Relaxed structures from a DFT study of H at the Σ9 (114)[1-10] symmetric tilt grain boundary in bcc Mo

They can include metastable forms and reference structures, such as a clean host or a free molecule. Learned potentials proposed many of the starting structures, and made any amorphous part.

A periodic cell (HMo144), relaxed in r2SCAN with the first 20 atoms held:
145
Lattice="8.9117 0 0 0 9.4523 0 0 0 27.2938" pbc="T T T"
Mo 1.114 3.699 0.082
Mo 5.57 3.699 0.082
Mo 3.342 8.425 0.082
Mo 7.798 8.425 0.082
Mo 1.114 1.07 0.304
Mo 5.57 1.07 0.304
Mo 3.342 5.796 0.304
Mo 7.798 5.796 0.304
Mo 3.342 3.192 1.466
Mo 7.798 3.192 1.466
Mo 1.114 7.918 1.466
Mo 5.57 7.918 1.466
Mo 3.342 0.528 25.355
Mo 7.798 0.528 25.355
Mo 1.114 5.255 25.355
Mo 5.57 5.255 25.355
Mo 3.342 3.078 26.033
Mo 7.798 3.078 26.033
Mo 1.114 7.804 26.033
Mo 5.57 7.804 26.033
Mo 3.344 0.627 2.087
Mo 7.8 0.627 2.087
Mo 1.116 5.353 2.087
Mo 5.572 5.353 2.087
Mo 1.117 2.663 2.86
Mo 5.573 2.663 2.86
Mo 3.345 7.39 2.86
Mo 7.801 7.39 2.86
Mo 1.118 0.065 3.556
Mo 5.574 0.064 3.556
Mo 3.346 4.79 3.555
Mo 7.802 4.79 3.555
Mo 3.346 2.133 4.349
Mo 7.802 2.133 4.349
Mo 1.118 6.86 4.348
Mo 5.574 6.86 4.348
Mo 1.119 4.259 5.047
Mo 5.575 4.258 5.047
Mo 3.347 8.985 5.048
Mo 7.803 8.985 5.048
Mo 1.12 1.628 5.812
Mo 5.575 1.628 5.812
Mo 3.349 6.356 5.81
Mo 7.803 6.356 5.81
Mo 3.347 3.739 6.524
Mo 7.803 3.739 6.525
Mo 1.12 8.464 6.525
Mo 5.576 8.465 6.526
Mo 3.348 1.092 7.318
Mo 7.804 1.093 7.32
Mo 1.119 5.822 7.316
Mo 5.576 5.821 7.316
Mo 1.121 3.208 8.02
Mo 5.576 3.208 8.021
Mo 3.348 7.935 8.023
Mo 7.804 7.935 8.024
Mo 1.118 0.581 8.779
Mo 5.577 0.581 8.779
Mo 3.35 5.311 8.771
Mo 7.803 5.311 8.769
Mo 3.353 2.7 9.488
Mo 7.801 2.704 9.494
Mo 1.121 7.433 9.498
Mo 5.578 7.431 9.498
Mo 3.352 0.038 10.286
Mo 7.805 0.042 10.291
Mo 1.115 4.78 10.261
Mo 5.581 4.773 10.275
Mo 1.106 2.16 10.983
Mo 5.58 2.166 10.997
Mo 3.348 6.897 10.994
Mo 7.806 6.891 10.997
Mo 3.362 4.215 11.68
Mo 7.799 4.198 11.686
Mo 1.119 8.91 11.715
Mo 5.58 8.917 11.707
Mo 3.381 1.605 12.384
Mo 7.797 1.644 12.386
Mo 1.122 6.352 12.379
Mo 5.574 6.366 12.382
H 2.054 3.02 12.508
Mo 1.117 1.01 13.737
Mo 5.581 1.015 13.736
Mo 3.354 5.742 13.726
Mo 7.795 5.739 13.723
Mo 7.806 8.371 13.938
Mo 5.572 3.647 13.988
Mo 3.342 8.368 13.971
Mo 1.109 3.669 14.099
Mo 3.35 1.529 15.125
Mo 7.799 1.528 15.121
Mo 1.115 6.255 15.116
Mo 5.571 6.256 15.115
Mo 1.116 8.823 15.735
Mo 5.573 8.819 15.745
Mo 3.347 4.099 15.758
Mo 7.789 4.098 15.752
Mo 1.114 2.056 16.518
Mo 5.571 2.055 16.519
Mo 3.343 6.785 16.514
Mo 7.801 6.783 16.513
Mo 1.114 4.662 17.225
Mo 5.57 4.66 17.218
Mo 3.343 9.382 17.212
Mo 7.8 9.381 17.21
Mo 3.343 2.586 18.009
Mo 7.799 2.586 18.008
Mo 1.116 7.311 18.008
Mo 5.571 7.314 18.004
Mo 1.115 0.46 18.705
Mo 5.572 0.463 18.706
Mo 3.344 5.19 18.707
Mo 7.797 5.19 18.706
Mo 1.115 3.091 19.471
Mo 5.572 3.09 19.472
Mo 3.345 7.817 19.468
Mo 7.799 7.817 19.468
Mo 3.343 0.98 20.183
Mo 7.799 0.98 20.183
Mo 1.115 5.71 20.187
Mo 5.572 5.708 20.186
Mo 3.344 3.627 20.976
Mo 7.799 3.627 20.976
Mo 1.115 8.353 20.976
Mo 5.572 8.352 20.975
Mo 1.115 1.513 21.682
Mo 5.571 1.513 21.682
Mo 3.343 6.24 21.682
Mo 7.799 6.24 21.681
Mo 1.115 4.139 22.435
Mo 5.571 4.139 22.435
Mo 3.343 8.865 22.434
Mo 7.799 8.864 22.433
Mo 3.343 2.018 23.152
Mo 7.798 2.018 23.151
Mo 1.115 6.745 23.153
Mo 5.571 6.745 23.152
Mo 3.344 4.679 23.94
Mo 7.799 4.679 23.94
Mo 1.115 9.405 23.939
Mo 5.571 9.405 23.939
Mo 3.343 7.281 24.65
Mo 7.799 7.282 24.65
Mo 1.115 2.555 24.65
Mo 5.571 2.555 24.651

A periodic cell (HMo144), relaxed in r2SCAN with the first 20 atoms held:
145
Lattice="8.9117 0 0 0 9.4523 0 0 0 27.2938" pbc="T T T"
Mo 1.114 3.699 0.082
Mo 5.57 3.699 0.082
Mo 3.342 8.425 0.082
Mo 7.798 8.425 0.082
Mo 1.114 1.07 0.304
Mo 5.57 1.07 0.304
Mo 3.342 5.796 0.304
Mo 7.798 5.796 0.304
Mo 3.342 3.192 1.466
Mo 7.798 3.192 1.466
Mo 1.114 7.918 1.466
Mo 5.57 7.918 1.466
Mo 3.342 0.528 25.355
Mo 7.798 0.528 25.355
Mo 1.114 5.255 25.355
Mo 5.57 5.255 25.355
Mo 3.342 3.078 26.033
Mo 7.798 3.078 26.033
Mo 1.114 7.804 26.033
Mo 5.57 7.804 26.033
Mo 3.342 0.617 2.088
Mo 7.797 0.617 2.089
Mo 1.114 5.343 2.088
Mo 5.57 5.343 2.088
Mo 1.115 2.647 2.86
Mo 5.571 2.647 2.86
Mo 3.343 7.374 2.861
Mo 7.798 7.374 2.861
Mo 1.115 0.043 3.559
Mo 5.571 0.043 3.558
Mo 3.343 4.769 3.558
Mo 7.799 4.769 3.558
Mo 3.343 2.108 4.346
Mo 7.799 2.108 4.345
Mo 1.115 6.835 4.345
Mo 5.571 6.835 4.345
Mo 1.116 4.228 5.046
Mo 5.571 4.228 5.046
Mo 3.344 8.954 5.047
Mo 7.799 8.954 5.047
Mo 1.115 1.591 5.813
Mo 5.571 1.591 5.814
Mo 3.343 6.318 5.815
Mo 7.799 6.318 5.815
Mo 3.343 3.699 6.526
Mo 7.799 3.699 6.526
Mo 1.115 8.426 6.526
Mo 5.571 8.425 6.526
Mo 3.342 1.049 7.312
Mo 7.798 1.05 7.312
Mo 1.115 5.778 7.309
Mo 5.57 5.776 7.31
Mo 1.115 3.159 8.022
Mo 5.57 3.159 8.02
Mo 3.343 7.884 8.023
Mo 7.797 7.885 8.022
Mo 1.114 0.521 8.789
Mo 5.569 0.523 8.788
Mo 3.344 5.249 8.79
Mo 7.796 5.249 8.79
Mo 3.342 2.64 9.49
Mo 7.798 2.64 9.49
Mo 1.115 7.364 9.492
Mo 5.57 7.367 9.493
Mo 1.114 4.711 10.271
Mo 5.57 4.709 10.278
Mo 3.341 9.432 10.281
Mo 7.798 9.432 10.28
Mo 1.114 2.101 10.978
Mo 5.57 2.102 10.977
Mo 3.342 6.829 10.982
Mo 7.799 6.83 10.98
Mo 3.348 4.133 11.738
Mo 7.795 4.133 11.739
Mo 1.115 8.858 11.746
Mo 5.571 8.856 11.738
Mo 3.349 1.558 12.372
Mo 7.793 1.558 12.374
Mo 1.116 6.289 12.381
Mo 5.571 6.292 12.377
Mo 1.112 3.65 13.411
Mo 7.803 8.375 13.549
Mo 5.569 3.649 13.563
Mo 3.331 8.371 13.572
Mo 1.117 1.019 13.751
Mo 5.571 1.014 13.753
Mo 3.354 5.74 13.763
Mo 7.792 5.747 13.758
Mo 3.355 1.61 15.106
Mo 7.788 1.6 15.104
Mo 1.119 6.318 15.122
Mo 5.573 6.336 15.111
H 0.938 3.925 15.456
Mo 3.352 4.162 15.796
Mo 7.799 4.158 15.782
Mo 1.115 8.874 15.758
Mo 5.571 8.884 15.779
Mo 1.117 2.127 16.478
Mo 5.573 2.125 16.49
Mo 3.344 6.851 16.499
Mo 7.798 6.851 16.498
Mo 5.569 4.718 17.199
Mo 3.342 9.449 17.194
Mo 7.8 9.447 17.196
Mo 1.119 4.741 17.262
Mo 3.347 2.648 18.002
Mo 7.795 2.647 18.002
Mo 1.116 7.384 17.997
Mo 5.572 7.379 17.995
Mo 1.115 0.521 18.706
Mo 5.571 0.521 18.71
Mo 3.35 5.252 18.724
Mo 7.795 5.25 18.72
Mo 1.116 3.136 19.467
Mo 5.572 3.138 19.464
Mo 3.344 7.867 19.463
Mo 7.799 7.867 19.463
Mo 3.343 1.023 20.17
Mo 7.799 1.022 20.171
Mo 1.116 5.754 20.183
Mo 5.572 5.75 20.173
Mo 3.344 3.665 20.975
Mo 7.799 3.664 20.975
Mo 1.116 8.39 20.973
Mo 5.572 8.391 20.973
Mo 1.115 1.548 21.68
Mo 5.571 1.548 21.681
Mo 3.344 6.277 21.684
Mo 7.799 6.276 21.683
Mo 1.116 4.166 22.432
Mo 5.571 4.166 22.432
Mo 3.343 8.893 22.43
Mo 7.799 8.893 22.43
Mo 3.343 2.039 23.147
Mo 7.799 2.039 23.147
Mo 1.115 6.767 23.15
Mo 5.571 6.766 23.148
Mo 3.343 4.695 23.942
Mo 7.799 4.695 23.942
Mo 1.116 9.421 23.941
Mo 5.571 9.422 23.941
Mo 1.115 2.566 24.65
Mo 5.571 2.567 24.651
Mo 3.344 7.293 24.651
Mo 7.799 7.293 24.651

A periodic cell (HMo144), relaxed in r2SCAN with the first 20 atoms held:
145
Lattice="8.9117 0 0 0 9.4523 0 0 0 27.2938" pbc="T T T"
Mo 1.114 3.699 0.082
Mo 5.57 3.699 0.082
Mo 3.342 8.425 0.082
Mo 7.798 8.425 0.082
Mo 1.114 1.07 0.304
Mo 5.57 1.07 0.304
Mo 3.342 5.796 0.304
Mo 7.798 5.796 0.304
Mo 3.342 3.192 1.466
Mo 7.798 3.192 1.466
Mo 1.114 7.918 1.466
Mo 5.57 7.918 1.466
Mo 3.342 0.528 25.355
Mo 7.798 0.528 25.355
Mo 1.114 5.255 25.355
Mo 5.57 5.255 25.355
Mo 3.342 3.078 26.033
Mo 7.798 3.078 26.033
Mo 1.114 7.804 26.033
Mo 5.57 7.804 26.033
Mo 3.341 0.616 2.086
Mo 7.797 0.617 2.087
Mo 1.113 5.342 2.087
Mo 5.569 5.342 2.087
Mo 1.114 2.646 2.859
Mo 5.57 2.646 2.86
Mo 3.342 7.372 2.858
Mo 7.798 7.372 2.858
Mo 1.114 0.041 3.556
Mo 5.57 0.041 3.556
Mo 3.341 4.768 3.557
Mo 7.798 4.768 3.558
Mo 3.341 2.106 4.342
Mo 7.798 2.106 4.341
Mo 1.114 6.833 4.343
Mo 5.569 6.832 4.343
Mo 1.114 4.225 5.044
Mo 5.569 4.225 5.044
Mo 3.342 8.952 5.043
Mo 7.798 8.951 5.043
Mo 1.113 1.589 5.812
Mo 5.569 1.589 5.812
Mo 3.341 6.314 5.811
Mo 7.796 6.314 5.809
Mo 3.34 3.696 6.522
Mo 7.796 3.697 6.523
Mo 1.113 8.422 6.522
Mo 5.568 8.422 6.522
Mo 3.34 1.047 7.304
Mo 7.795 1.049 7.302
Mo 1.112 5.772 7.307
Mo 5.568 5.772 7.307
Mo 1.113 3.154 8.018
Mo 5.566 3.154 8.017
Mo 3.339 7.88 8.015
Mo 7.795 7.881 8.016
Mo 1.112 0.519 8.784
Mo 5.565 0.518 8.785
Mo 3.339 5.244 8.786
Mo 7.794 5.241 8.783
Mo 3.339 2.636 9.489
Mo 7.795 2.634 9.487
Mo 1.11 7.358 9.484
Mo 5.566 7.359 9.486
Mo 1.111 4.703 10.276
Mo 5.567 4.701 10.275
Mo 3.338 9.431 10.267
Mo 7.794 9.434 10.258
Mo 1.111 2.1 10.975
Mo 5.567 2.1 10.973
Mo 3.339 6.822 10.973
Mo 7.796 6.821 10.973
Mo 3.34 4.125 11.741
Mo 7.797 4.13 11.744
Mo 1.116 8.857 11.723
Mo 5.561 8.854 11.733
Mo 3.338 1.556 12.372
Mo 7.788 1.569 12.363
Mo 1.122 6.28 12.375
Mo 5.56 6.27 12.37
Mo 7.759 8.345 13.348
Mo 1.12 3.646 13.521
Mo 5.575 3.644 13.546
Mo 3.343 8.377 13.512
Mo 1.12 1.03 13.756
Mo 5.558 1.018 13.761
Mo 3.348 5.744 13.758
Mo 7.802 5.747 13.758
H 8.684 9.385 14.626
Mo 3.337 1.616 15.113
Mo 7.775 1.611 15.129
Mo 1.124 6.336 15.117
Mo 5.571 6.35 15.113
Mo 3.344 4.16 15.781
Mo 7.796 4.161 15.778
Mo 1.155 8.872 15.839
Mo 5.567 8.894 15.805
Mo 1.116 2.131 16.507
Mo 5.566 2.126 16.499
Mo 3.349 6.845 16.497
Mo 7.802 6.851 16.496
Mo 1.117 4.72 17.203
Mo 5.572 4.721 17.199
Mo 3.35 9.447 17.219
Mo 7.792 9.445 17.241
Mo 3.345 2.653 18.001
Mo 7.801 2.653 18.001
Mo 1.117 7.37 18.015
Mo 5.572 7.376 18.004
Mo 1.118 0.524 18.729
Mo 5.57 0.525 18.728
Mo 3.345 5.247 18.718
Mo 7.8 5.248 18.716
Mo 1.115 3.139 19.47
Mo 5.572 3.14 19.468
Mo 3.345 7.862 19.47
Mo 7.798 7.862 19.475
Mo 3.343 1.026 20.178
Mo 7.799 1.025 20.18
Mo 1.116 5.748 20.177
Mo 5.571 5.749 20.174
Mo 3.344 3.665 20.976
Mo 7.799 3.664 20.976
Mo 1.116 8.39 20.981
Mo 5.572 8.391 20.98
Mo 1.116 1.551 21.688
Mo 5.571 1.55 21.687
Mo 3.344 6.274 21.685
Mo 7.799 6.274 21.684
Mo 1.115 4.167 22.434
Mo 5.571 4.167 22.433
Mo 3.343 8.893 22.434
Mo 7.799 8.893 22.435
Mo 5.571 6.766 23.15
Mo 3.344 2.04 23.151
Mo 7.798 2.04 23.151
Mo 1.115 6.765 23.15
Mo 3.344 4.696 23.942
Mo 7.799 4.695 23.942
Mo 1.115 9.422 23.944
Mo 5.571 9.421 23.944
Mo 1.115 2.567 24.653
Mo 5.571 2.567 24.653
Mo 3.343 7.293 24.653
Mo 7.799 7.292 24.652

A periodic cell (HMo144), relaxed in r2SCAN with the first 20 atoms held:
145
Lattice="8.9117 0 0 0 9.4523 0 0 0 27.2938" pbc="T T T"
Mo 1.114 3.699 0.082
Mo 5.57 3.699 0.082
Mo 3.342 8.425 0.082
Mo 7.798 8.425 0.082
Mo 1.114 1.07 0.304
Mo 5.57 1.07 0.304
Mo 3.342 5.796 0.304
Mo 7.798 5.796 0.304
Mo 3.342 3.192 1.466
Mo 7.798 3.192 1.466
Mo 1.114 7.918 1.466
Mo 5.57 7.918 1.466
Mo 3.342 0.528 25.355
Mo 7.798 0.528 25.355
Mo 1.114 5.255 25.355
Mo 5.57 5.255 25.355
Mo 3.342 3.078 26.033
Mo 7.798 3.078 26.033
Mo 1.114 7.804 26.033
Mo 5.57 7.804 26.033
Mo 3.342 0.627 2.086
Mo 7.798 0.627 2.086
Mo 1.114 5.353 2.086
Mo 5.57 5.353 2.087
Mo 1.115 2.664 2.858
Mo 5.571 2.664 2.859
Mo 3.343 7.389 2.859
Mo 7.799 7.39 2.859
Mo 1.115 0.065 3.553
Mo 5.571 0.065 3.554
Mo 3.342 4.791 3.555
Mo 7.798 4.791 3.555
Mo 3.342 2.134 4.347
Mo 7.797 2.134 4.346
Mo 1.113 6.86 4.347
Mo 5.569 6.86 4.347
Mo 1.114 4.259 5.046
Mo 5.57 4.259 5.047
Mo 3.342 8.986 5.045
Mo 7.797 8.985 5.046
Mo 1.113 1.631 5.807
Mo 5.57 1.631 5.808
Mo 3.342 6.355 5.81
Mo 7.797 6.355 5.809
Mo 3.341 3.74 6.525
Mo 7.797 3.74 6.525
Mo 1.113 8.466 6.52
Mo 5.569 8.466 6.521
Mo 3.341 1.097 7.313
Mo 7.797 1.097 7.315
Mo 1.111 5.819 7.315
Mo 5.568 5.821 7.318
Mo 1.113 3.21 8.02
Mo 5.567 3.21 8.022
Mo 3.341 7.933 8.015
Mo 7.794 7.933 8.02
Mo 1.109 0.587 8.765
Mo 5.57 0.588 8.766
Mo 3.34 5.311 8.777
Mo 7.794 5.309 8.775
Mo 3.34 2.708 9.495
Mo 7.795 2.708 9.495
Mo 1.111 7.424 9.481
Mo 5.568 7.43 9.493
Mo 3.348 0.045 10.248
Mo 7.79 0.047 10.271
Mo 1.111 4.772 10.284
Mo 5.567 4.774 10.288
Mo 1.113 2.178 10.986
Mo 5.574 2.173 10.995
Mo 3.338 6.899 10.997
Mo 7.792 6.891 10.996
Mo 1.075 8.912 11.649
Mo 3.344 4.197 11.705
Mo 7.796 4.198 11.703
Mo 5.574 8.931 11.682
Mo 3.367 1.644 12.368
Mo 7.805 1.648 12.385
Mo 1.108 6.367 12.38
Mo 5.571 6.38 12.384
H 2.474 9.403 12.858
Mo 1.111 1.031 13.734
Mo 5.585 1.017 13.729
Mo 3.342 5.744 13.73
Mo 7.796 5.744 13.731
Mo 1.101 3.646 13.978
Mo 5.56 3.643 13.956
Mo 7.794 8.376 13.979
Mo 3.375 8.336 14.135
Mo 3.351 1.544 15.13
Mo 7.801 1.531 15.12
Mo 5.578 6.246 15.122
Mo 1.105 6.254 15.118
Mo 3.341 4.1 15.745
Mo 7.798 4.094 15.746
Mo 1.11 8.826 15.763
Mo 5.577 8.823 15.753
Mo 1.115 2.059 16.519
Mo 5.57 2.059 16.521
Mo 3.341 6.781 16.52
Mo 7.798 6.782 16.52
Mo 1.114 4.659 17.215
Mo 5.57 4.657 17.215
Mo 3.343 9.389 17.232
Mo 7.799 9.386 17.223
Mo 3.343 2.587 18.009
Mo 7.799 2.588 18.007
Mo 1.116 7.311 18.012
Mo 5.571 7.312 18.009
Mo 1.114 0.464 18.709
Mo 5.573 0.464 18.708
Mo 3.343 5.187 18.71
Mo 7.798 5.19 18.707
Mo 1.114 3.092 19.472
Mo 5.572 3.092 19.473
Mo 3.343 7.818 19.473
Mo 7.799 7.818 19.474
Mo 3.344 0.985 20.19
Mo 7.799 0.983 20.189
Mo 1.115 5.708 20.185
Mo 5.571 5.707 20.185
Mo 3.344 3.629 20.977
Mo 7.799 3.628 20.978
Mo 1.115 8.354 20.979
Mo 5.571 8.353 20.978
Mo 1.115 1.515 21.683
Mo 5.571 1.515 21.683
Mo 3.343 6.241 21.685
Mo 7.798 6.24 21.684
Mo 1.115 4.139 22.436
Mo 5.571 4.139 22.436
Mo 3.343 8.866 22.436
Mo 7.799 8.866 22.436
Mo 3.342 2.019 23.155
Mo 7.798 2.02 23.154
Mo 1.115 6.746 23.152
Mo 5.571 6.746 23.152
Mo 3.343 4.68 23.94
Mo 7.799 4.68 23.94
Mo 1.115 9.405 23.941
Mo 5.571 9.405 23.941
Mo 1.115 2.556 24.651
Mo 5.571 2.556 24.65
Mo 3.343 7.282 24.651
Mo 7.799 7.282 24.651

A periodic cell (HMo144), relaxed in r2SCAN with the first 20 atoms held:
145
Lattice="8.9117 0 0 0 9.4523 0 0 0 27.2938" pbc="T T T"
Mo 1.114 3.699 0.082
Mo 5.57 3.699 0.082
Mo 3.342 8.425 0.082
Mo 7.798 8.425 0.082
Mo 1.114 1.07 0.304
Mo 5.57 1.07 0.304
Mo 3.342 5.796 0.304
Mo 7.798 5.796 0.304
Mo 3.342 3.192 1.466
Mo 7.798 3.192 1.466
Mo 1.114 7.918 1.466
Mo 5.57 7.918 1.466
Mo 3.342 0.528 25.355
Mo 7.798 0.528 25.355
Mo 1.114 5.255 25.355
Mo 5.57 5.255 25.355
Mo 3.342 3.078 26.033
Mo 7.798 3.078 26.033
Mo 1.114 7.804 26.033
Mo 5.57 7.804 26.033
Mo 3.343 0.627 2.088
Mo 7.798 0.627 2.088
Mo 1.115 5.353 2.087
Mo 5.571 5.353 2.087
Mo 1.116 2.663 2.861
Mo 5.572 2.664 2.861
Mo 3.345 7.39 2.861
Mo 7.799 7.391 2.861
Mo 1.116 0.065 3.557
Mo 5.572 0.065 3.557
Mo 3.344 4.791 3.556
Mo 7.8 4.791 3.556
Mo 3.344 2.134 4.35
Mo 7.8 2.134 4.35
Mo 1.116 6.862 4.347
Mo 5.572 6.861 4.349
Mo 1.117 4.26 5.048
Mo 5.573 4.26 5.049
Mo 3.344 8.986 5.05
Mo 7.8 8.986 5.05
Mo 1.117 1.63 5.814
Mo 5.573 1.63 5.814
Mo 3.345 6.358 5.811
Mo 7.8 6.358 5.812
Mo 3.345 3.741 6.526
Mo 7.8 3.741 6.526
Mo 1.117 8.467 6.527
Mo 5.573 8.468 6.527
Mo 3.344 1.096 7.322
Mo 7.8 1.095 7.322
Mo 1.116 5.827 7.31
Mo 5.573 5.823 7.32
Mo 1.116 3.208 8.022
Mo 5.572 3.209 8.026
Mo 3.344 7.939 8.026
Mo 7.799 7.938 8.026
Mo 1.115 0.585 8.785
Mo 5.571 0.584 8.782
Mo 3.35 5.315 8.769
Mo 7.795 5.314 8.773
Mo 3.347 2.703 9.494
Mo 7.796 2.702 9.494
Mo 1.117 7.44 9.498
Mo 5.572 7.435 9.5
Mo 1.12 4.795 10.227
Mo 3.343 0.05 10.293
Mo 7.801 0.049 10.292
Mo 5.571 4.771 10.289
Mo 1.119 2.175 11.016
Mo 5.574 2.174 11.005
Mo 3.346 6.899 10.995
Mo 7.799 6.899 10.996
Mo 3.352 4.201 11.69
Mo 7.802 4.196 11.703
Mo 1.116 8.912 11.723
Mo 5.572 8.922 11.704
H 0.961 3.964 12.032
Mo 3.356 1.64 12.392
Mo 7.789 1.63 12.393
Mo 1.119 6.352 12.375
Mo 5.573 6.368 12.386
Mo 1.117 1.014 13.737
Mo 5.571 1.014 13.734
Mo 3.352 5.74 13.727
Mo 7.792 5.747 13.731
Mo 5.569 3.649 13.945
Mo 3.334 8.37 13.945
Mo 7.8 8.373 13.956
Mo 1.109 3.64 14.075
Mo 3.346 1.528 15.119
Mo 7.792 1.528 15.12
Mo 1.114 6.259 15.113
Mo 5.57 6.261 15.117
Mo 3.345 4.098 15.748
Mo 7.793 4.098 15.747
Mo 1.113 8.822 15.742
Mo 5.569 8.821 15.747
Mo 1.113 2.057 16.515
Mo 5.569 2.057 16.517
Mo 3.34 6.784 16.513
Mo 7.798 6.785 16.515
Mo 1.113 4.662 17.22
Mo 5.569 4.66 17.214
Mo 3.341 9.383 17.21
Mo 7.797 9.383 17.211
Mo 3.342 2.588 18.005
Mo 7.798 2.588 18.006
Mo 1.114 7.313 18.005
Mo 5.57 7.315 18.003
Mo 1.114 0.462 18.705
Mo 5.569 0.464 18.705
Mo 3.343 5.191 18.704
Mo 7.796 5.191 18.704
Mo 1.115 3.093 19.468
Mo 5.57 3.092 19.47
Mo 3.343 7.818 19.468
Mo 7.797 7.818 19.468
Mo 3.342 0.982 20.181
Mo 7.798 0.982 20.182
Mo 1.114 5.71 20.185
Mo 5.57 5.708 20.184
Mo 3.342 3.628 20.975
Mo 7.798 3.628 20.975
Mo 1.115 8.354 20.974
Mo 5.571 8.354 20.974
Mo 1.114 1.514 21.682
Mo 5.57 1.514 21.681
Mo 3.342 6.241 21.68
Mo 7.798 6.241 21.68
Mo 1.115 4.14 22.434
Mo 5.57 4.14 22.434
Mo 3.342 8.866 22.433
Mo 7.798 8.866 22.433
Mo 3.342 2.019 23.151
Mo 7.798 2.019 23.151
Mo 1.114 6.746 23.152
Mo 5.57 6.746 23.151
Mo 3.343 4.679 23.939
Mo 7.799 4.679 23.939
Mo 1.115 9.406 23.939
Mo 5.571 9.406 23.939
Mo 1.115 2.556 24.65
Mo 5.571 2.556 24.65
Mo 3.343 7.282 24.649
Mo 7.799 7.282 24.649

A periodic cell (HMo144), relaxed in r2SCAN with the first 20 atoms held:
145
Lattice="8.9117 0 0 0 9.4523 0 0 0 27.2938" pbc="T T T"
Mo 1.114 3.699 0.082
Mo 5.57 3.699 0.082
Mo 3.342 8.425 0.082
Mo 7.798 8.425 0.082
Mo 1.114 1.07 0.304
Mo 5.57 1.07 0.304
Mo 3.342 5.796 0.304
Mo 7.798 5.796 0.304
Mo 3.342 3.192 1.466
Mo 7.798 3.192 1.466
Mo 1.114 7.918 1.466
Mo 5.57 7.918 1.466
Mo 3.342 0.528 25.355
Mo 7.798 0.528 25.355
Mo 1.114 5.255 25.355
Mo 5.57 5.255 25.355
Mo 3.342 3.078 26.033
Mo 7.798 3.078 26.033
Mo 1.114 7.804 26.033
Mo 5.57 7.804 26.033
Mo 3.341 0.618 2.088
Mo 7.797 0.618 2.088
Mo 1.113 5.344 2.087
Mo 5.569 5.344 2.087
Mo 1.114 2.649 2.86
Mo 5.57 2.648 2.86
Mo 3.342 7.375 2.86
Mo 7.798 7.375 2.861
Mo 1.114 0.045 3.558
Mo 5.57 0.045 3.558
Mo 3.342 4.771 3.557
Mo 7.798 4.771 3.557
Mo 3.341 2.11 4.344
Mo 7.797 2.11 4.345
Mo 1.114 6.837 4.344
Mo 5.569 6.837 4.344
Mo 1.114 4.23 5.045
Mo 5.57 4.23 5.046
Mo 3.342 8.956 5.047
Mo 7.798 8.956 5.047
Mo 1.113 1.593 5.813
Mo 5.569 1.593 5.813
Mo 3.341 6.32 5.813
Mo 7.797 6.32 5.814
Mo 3.341 3.703 6.524
Mo 7.797 3.702 6.524
Mo 1.112 8.429 6.525
Mo 5.569 8.428 6.525
Mo 3.34 1.052 7.31
Mo 7.796 1.052 7.31
Mo 1.112 5.782 7.307
Mo 5.569 5.78 7.307
Mo 1.111 3.162 8.019
Mo 5.568 3.161 8.018
Mo 3.341 7.888 8.022
Mo 7.795 7.887 8.022
Mo 1.111 0.523 8.79
Mo 5.568 0.526 8.788
Mo 3.341 5.253 8.787
Mo 7.793 5.253 8.787
Mo 3.339 2.643 9.486
Mo 7.795 2.643 9.488
Mo 1.112 7.368 9.488
Mo 5.567 7.371 9.491
Mo 1.11 4.717 10.266
Mo 5.566 4.715 10.272
Mo 3.339 9.437 10.279
Mo 7.797 9.436 10.28
Mo 1.11 2.107 10.976
Mo 5.568 2.105 10.975
Mo 3.339 6.836 10.981
Mo 7.797 6.833 10.981
Mo 3.344 4.14 11.729
Mo 7.786 4.138 11.734
Mo 5.571 8.859 11.741
Mo 1.113 8.864 11.756
Mo 3.347 1.563 12.367
Mo 7.796 1.562 12.373
Mo 1.111 6.289 12.378
Mo 5.568 6.291 12.378
Mo 1.103 3.69 13.389
Mo 5.568 3.657 13.509
Mo 3.336 8.38 13.523
Mo 7.804 8.382 13.562
Mo 1.112 1.025 13.753
Mo 5.576 1.023 13.753
Mo 7.789 5.747 13.766
Mo 3.349 5.75 13.764
H 2.038 2.979 14.971
Mo 3.377 1.578 15.115
Mo 7.791 1.619 15.112
Mo 1.114 6.325 15.117
Mo 5.568 6.339 15.115
Mo 3.353 4.181 15.803
Mo 7.792 4.167 15.799
Mo 1.112 8.879 15.768
Mo 5.574 8.886 15.778
Mo 1.099 2.117 16.511
Mo 5.574 2.123 16.497
Mo 7.799 6.849 16.496
Mo 3.34 6.854 16.499
Mo 1.107 4.732 17.227
Mo 5.574 4.725 17.213
Mo 3.345 9.442 17.203
Mo 7.798 9.445 17.197
Mo 3.347 2.65 18.008
Mo 7.795 2.653 18.003
Mo 1.114 7.382 17.998
Mo 5.572 7.379 17.999
Mo 1.113 0.521 18.714
Mo 5.572 0.521 18.714
Mo 3.344 5.251 18.722
Mo 7.798 5.252 18.724
Mo 1.115 3.14 19.47
Mo 5.57 3.141 19.468
Mo 3.342 7.867 19.466
Mo 7.798 7.867 19.466
Mo 3.342 1.023 20.174
Mo 7.798 1.024 20.173
Mo 1.114 5.753 20.177
Mo 5.57 5.752 20.177
Mo 3.342 3.665 20.977
Mo 7.799 3.665 20.976
Mo 1.115 8.39 20.975
Mo 5.571 8.391 20.975
Mo 1.115 1.549 21.682
Mo 5.571 1.549 21.683
Mo 3.344 6.276 21.685
Mo 7.798 6.277 21.685
Mo 1.115 4.168 22.433
Mo 5.57 4.167 22.433
Mo 3.342 8.894 22.432
Mo 7.799 8.894 22.432
Mo 3.342 2.04 23.148
Mo 7.798 2.04 23.149
Mo 1.114 6.767 23.149
Mo 5.571 6.767 23.149
Mo 3.343 4.696 23.943
Mo 7.799 4.696 23.943
Mo 1.115 9.422 23.942
Mo 5.571 9.422 23.942
Mo 1.115 2.566 24.651
Mo 5.571 2.567 24.652
Mo 3.343 7.294 24.652
Mo 7.799 7.294 24.651
